Relaxed structures: Fm-3m Al(110) on Pnma SrHfO3(001)

4 cells of Al(110) on 1 of SrHfO3(001), with [1-10] along [100]; the film is strained by +2.7% and +2.4% in the plane and −1.6% along its normal. The learned potential PET-MAD placed the film on the substrate, for up to three pairs of terminations. DFT then relaxed up to 6 Å on each side of the interface, with the rest of the substrate held and the rest of the film rigid, and the same atoms of each slab alone.

The interface (Al36Hf14O42Sr14), relaxed in r2SCAN+rVV10:
106
Lattice="5.779 0 0 0 8.1463 0 0 0 46.08" pbc="T T F"
O 1.903 0.051 7.077
O 1.902 4.026 7.077
O 5.577 6.112 7.607
Sr 3.018 6.114 7.782
Sr 3.037 2.041 7.939
O 5.605 2.039 8.026
Hf 0.235 4.12 8.038
Hf 0.235 8.103 8.037
O 4.115 4.258 9.194
O 4.116 7.964 9.194
O 1.126 4.311 9.766
O 1.126 7.907 9.764
O 2.74 2.038 10.467
Hf 2.921 0.008 10.839
Hf 2.921 4.067 10.84
Sr 0.147 2.038 10.898
Sr 5.608 6.111 10.885
O 2.985 6.111 11.229
O 4.516 0.291 12.128
O 4.516 3.782 12.128
O 1.627 0.291 12.492
O 1.627 3.782 12.492
O 0.079 6.11 13.358
Sr 3.031 2.037 13.72
Hf 0 0 13.75
Hf 0 4.073 13.75
Sr 2.748 6.11 13.78
O 5.7 2.037 14.143
O 4.152 4.364 15.009
O 4.152 7.855 15.009
O 1.263 4.364 15.373
O 1.263 7.855 15.373
O 2.81 2.037 16.238
Hf 2.889 0 16.631
Hf 2.889 4.073 16.631
Sr 5.638 6.11 16.601
Sr 0.141 2.037 16.661
O 2.969 6.11 17.024
O 4.516 0.291 17.89
O 4.516 3.782 17.89
O 1.627 0.291 18.253
O 1.627 3.782 18.253
O 0.079 6.11 19.119
Hf 0 0 19.512
Sr 3.031 2.037 19.482
Hf 0 4.073 19.512
Sr 2.748 6.11 19.542
O 5.7 2.037 19.904
O 4.152 4.364 20.77
O 4.152 7.855 20.77
O 1.272 4.341 21.149
O 1.272 7.878 21.149
O 2.815 2.037 22.055
Sr 5.628 6.11 22.338
Sr 0.159 2.036 22.4
Hf 2.895 4.082 22.411
Hf 2.895 8.137 22.411
O 2.981 6.11 22.767
O 4.673 0.168 23.496
O 4.673 3.905 23.496
O 1.768 0.185 24.136
O 1.768 3.888 24.136
O 0.152 6.109 24.944
Hf 5.729 0.017 25.17
Hf 5.729 4.056 25.17
O 0.069 2.036 25.318
Sr 2.74 6.109 25.315
Sr 2.806 2.036 25.536
O 4.027 4.167 26.296
O 4.027 8.052 26.296
Al 1.184 4.102 28.12
Al 4.085 4.12 28.061
Al 1.184 8.116 28.12
Al 4.085 8.098 28.061
Al 2.647 2.036 29.296
Al 5.486 2.036 29.336
Al 2.637 6.109 29.361
Al 5.493 6.109 29.396
Al 1.174 0.009 30.846
Al 1.174 4.063 30.846
Al 4.055 0.01 30.883
Al 4.055 4.062 30.883
Al 2.585 2.036 32.23
Al 5.521 2.036 32.231
Al 2.585 6.109 32.232
Al 5.518 6.109 32.241
Al 1.159 0 33.716
Al 4.048 0 33.716
Al 1.159 4.073 33.716
Al 4.048 4.073 33.716
Al 2.603 2.035 35.126
Al 5.492 2.035 35.126
Al 2.603 6.108 35.126
Al 5.492 6.108 35.126
Al 1.157 4.072 36.462
Al 4.047 4.072 36.462
Al 1.157 8.145 36.462
Al 4.047 8.145 36.462
Al 2.601 2.036 37.931
Al 5.49 2.036 37.931
Al 2.601 6.109 37.931
Al 5.49 6.109 37.931
Al 1.157 4.071 39.185
Al 4.046 4.071 39.185
Al 1.157 8.144 39.185
Al 4.046 8.144 39.185

The strained slab of Fm-3m Al(110) alone (Al36), relaxed in r2SCAN+rVV10:
36
Lattice="5.779 0 0 0 8.1463 0 0 0 24" pbc="T T F"
Al 1.153 0 6.342
Al 4.042 0 6.342
Al 1.153 4.073 6.342
Al 4.042 4.073 6.342
Al 2.598 2.036 7.614
Al 5.487 2.036 7.614
Al 2.598 6.109 7.614
Al 5.487 6.109 7.614
Al 1.153 0 9.109
Al 4.042 0 9.109
Al 1.153 4.073 9.109
Al 4.042 4.073 9.109
Al 2.598 2.036 10.5
Al 5.487 2.036 10.5
Al 2.598 6.109 10.5
Al 5.487 6.109 10.5
Al 1.153 0 11.993
Al 4.042 0 11.993
Al 1.153 4.073 11.993
Al 4.042 4.073 11.993
Al 2.597 2.034 13.403
Al 5.486 2.034 13.403
Al 2.597 6.107 13.403
Al 5.486 6.107 13.403
Al 1.151 4.072 14.739
Al 4.041 4.072 14.739
Al 1.151 8.145 14.739
Al 4.041 8.145 14.739
Al 2.595 2.036 16.209
Al 5.484 2.036 16.209
Al 2.595 6.109 16.209
Al 5.484 6.109 16.209
Al 1.151 4.071 17.462
Al 4.04 4.071 17.462
Al 1.151 8.144 17.462
Al 4.04 8.144 17.462

The interface (Al36Hf14O42Sr14), relaxed in r2SCAN+rVV10:
106
Lattice="5.779 0 0 0 8.1463 0 0 0 46.08" pbc="T T F"
O 3.834 0.053 6.989
O 1.865 3.99 7.101
O 0.08 6.12 7.688
Sr 2.809 6.144 7.918
Sr 2.91 2.06 8.019
Hf 5.471 8.093 8.023
Hf 0.217 4.112 8.105
O 5.69 2.034 8.182
O 4.085 4.314 9.208
O 1.469 7.964 9.411
O 4.405 7.778 9.605
O 1.128 4.251 9.831
O 2.846 2.035 10.552
Hf 2.866 0.001 10.924
Sr 0.105 2.029 10.919
Hf 2.93 4.072 10.911
Sr 5.72 6.144 10.934
O 2.874 6.103 11.315
O 4.516 0.291 12.193
O 4.516 3.782 12.193
O 1.627 0.291 12.557
O 1.627 3.782 12.557
O 0.079 6.11 13.422
Hf 0 0 13.815
Sr 3.031 2.037 13.785
Hf 0 4.073 13.815
Sr 2.748 6.11 13.845
O 5.7 2.037 14.208
O 4.152 4.364 15.074
O 4.152 7.855 15.074
O 1.263 4.364 15.437
O 1.263 7.855 15.437
O 2.81 2.037 16.303
Hf 2.889 0 16.696
Sr 0.141 2.037 16.726
Hf 2.889 4.073 16.696
Sr 5.638 6.11 16.666
O 2.969 6.11 17.088
O 4.516 0.291 17.954
O 4.516 3.782 17.954
O 1.627 0.291 18.318
O 1.627 3.782 18.318
O 0.079 6.11 19.184
Sr 3.031 2.037 19.547
Hf 0 0 19.576
Hf 0 4.073 19.576
Sr 2.748 6.11 19.606
O 5.7 2.037 19.969
O 4.152 4.364 20.835
O 4.152 7.855 20.835
O 1.325 7.816 21.087
O 1.25 4.293 21.246
O 2.936 2.031 22.13
Sr 5.689 6.13 22.428
Hf 2.843 8.13 22.449
Sr 0.055 2.074 22.466
Hf 2.907 4.083 22.474
O 2.897 6.103 22.809
O 4.685 3.983 23.571
O 1.228 0.239 23.699
O 4.096 0.098 24.104
O 1.805 3.848 24.23
O 0.103 6.115 25.013
Hf 5.778 4.065 25.249
Hf 0.043 0.025 25.275
O 5.663 2.043 25.348
Sr 2.87 6.118 25.381
Sr 2.958 2.014 25.531
O 4.106 4.181 26.409
O 1.717 8.122 26.442
Al 1.393 4.095 28.176
Al 4.308 4.118 28.161
Al 1.507 8.132 28.192
Al 4.425 8.111 28.18
Al 0.014 2.043 29.441
Al 2.918 2.047 29.401
Al 0.022 6.11 29.486
Al 2.905 6.112 29.451
Al 4.365 0.009 30.93
Al 1.453 4.068 30.927
Al 1.475 0.011 30.987
Al 4.345 4.07 30.978
Al 0.02 2.04 32.324
Al 2.91 2.04 32.323
Al 0.019 6.111 32.331
Al 2.91 6.111 32.326
Al 1.464 0.002 33.802
Al 4.354 0.002 33.802
Al 1.464 4.075 33.802
Al 4.354 4.075 33.802
Al 0.019 2.037 35.213
Al 2.908 2.037 35.213
Al 0.019 6.11 35.213
Al 2.908 6.11 35.213
Al 1.463 0.001 36.548
Al 4.352 0.001 36.548
Al 1.463 4.074 36.548
Al 4.352 4.074 36.548
Al 0.017 2.038 38.018
Al 2.906 2.038 38.018
Al 0.017 6.112 38.018
Al 2.906 6.112 38.018
Al 1.462 0 39.272
Al 4.352 0 39.272
Al 1.462 4.073 39.272
Al 4.352 4.073 39.272
